Relaxed crystal structures

Nb6Fe16Si7 (Fm-3m), relaxed in r2SCAN:
{"group": "Fm-3m", "cell": {"a": 11.38}, "sites": [["Nb", "24e", 0.3012, 0, 0], ["Fe", "32f", 0.1193, 0.1193, 0.1193], ["Fe", "32f", 0.3286, 0.3286, 0.3286], ["Si", "4a", 0, 0, 0], ["Si", "24d", 0, 0.25, 0.25]]}

Nb2Mn4Si5 (Ibam), relaxed in r2SCAN:
{"group": "Ibam", "cell": {"a": 15.673, "b": 7.478, "c": 4.971}, "sites": [["Nb", "8j", 0.1402, 0.118, 0], ["Mn", "8j", 0.4394, 0.2448, 0], ["Mn", "8f", 0.3078, 0, 0.25], ["Si", "8j", 0.2878, 0.294, 0], ["Si", "8j", 0.0666, 0.4225, 0], ["Si", "4a", 0, 0, 0.25]]}

Nb6Mn16Si7 (Fm-3m), relaxed in r2SCAN:
{"group": "Fm-3m", "cell": {"a": 11.565}, "sites": [["Nb", "24e", 0.3047, 0, 0], ["Mn", "32f", 0.1191, 0.1191, 0.1191], ["Mn", "32f", 0.3308, 0.3308, 0.3308], ["Si", "4a", 0, 0, 0], ["Si", "24d", 0, 0.25, 0.25]]}

ScNbMn2Si2 (P-62m), relaxed in r2SCAN:
{"group": "P-62m", "cell": {"a": 6.53, "c": 7.478}, "sites": [["Nb", "3f", 0.5858, 0, 0], ["Sc", "3g", 0.5791, 0, 0.5], ["Mn", "6i", 0.2455, 0, 0.2423], ["Si", "4h", "1/3", "2/3", 0.238], ["Si", "1a", 0, 0, 0], ["Si", "1b", 0, 0, 0.5]]}

Nb6Fe16Al4Si3 (I4/mmm), relaxed in r2SCAN:
{"group": "I4/mmm", "cell": {"a": 8.21, "c": 11.428}, "sites": [["Nb", "4e", 0, 0, 0.2983], ["Nb", "8h", 0.3054, 0.3054, 0], ["Fe", "16n", 0, 0.2381, 0.1141], ["Fe", "16n", 0, 0.3467, 0.3285], ["Si", "2a", 0, 0, 0], ["Si", "4c", 0, 0.5, 0], ["Al", "8f", 0.25, 0.25, 0.25]]}

NbFe4Si2 (P42/mnm), relaxed in r2SCAN:
{"group": "P4_2/mnm", "cell": {"a": 6.838, "c": 3.815}, "sites": [["Nb", "2b", 0, 0, 0.5], ["Fe", "8i", 0.101, 0.3535, 0], ["Si", "4g", 0.2105, 0.7895, 0]]}
